Relaxed crystal structures

LaAcGa2O6 (R32), relaxed in r2SCAN:
{"group": "R32", "cell": {"a": 5.565, "c": 13.501}, "sites": [["La", "3a", 0, 0, 0], ["Ac", "3b", 0, 0, 0.5], ["Ga", "6c", 0, 0, 0.2497], ["O", "9d", 0.5563, 0, 0], ["O", "9e", 0.4583, 0, 0.5]]}

LaAcGa2O6 (Imm2), relaxed in r2SCAN:
{"group": "Imm2", "cell": {"a": 5.538, "b": 7.816, "c": 5.578}, "sites": [["La", "2a", 0, 0, 0.996], ["Ac", "2b", 0, 0.5, -0.0114], ["Ga", "4d", 0, 0.2503, 0.4902], ["O", "2a", 0, 0, 0.5574], ["O", "2b", 0, 0.5, 0.4393], ["O", "8e", 0.2444, 0.2184, 0.2341]]}

SrGa2ThO6 (R3), relaxed in r2SCAN:
{"group": "R3", "cell": {"a": 5.516, "c": 13.3}, "sites": [["Th", "3a", 0, 0, 0.014], ["Sr", "3a", 0, 0, 0.5072], ["Ga", "3a", 0, 0, 0.2552], ["Ga", "3a", 0, 0, 0.7568], ["O", "9b", 0.5797, 0, 0.0038], ["O", "9b", 0.4503, 0.0067, 0.5008]]}
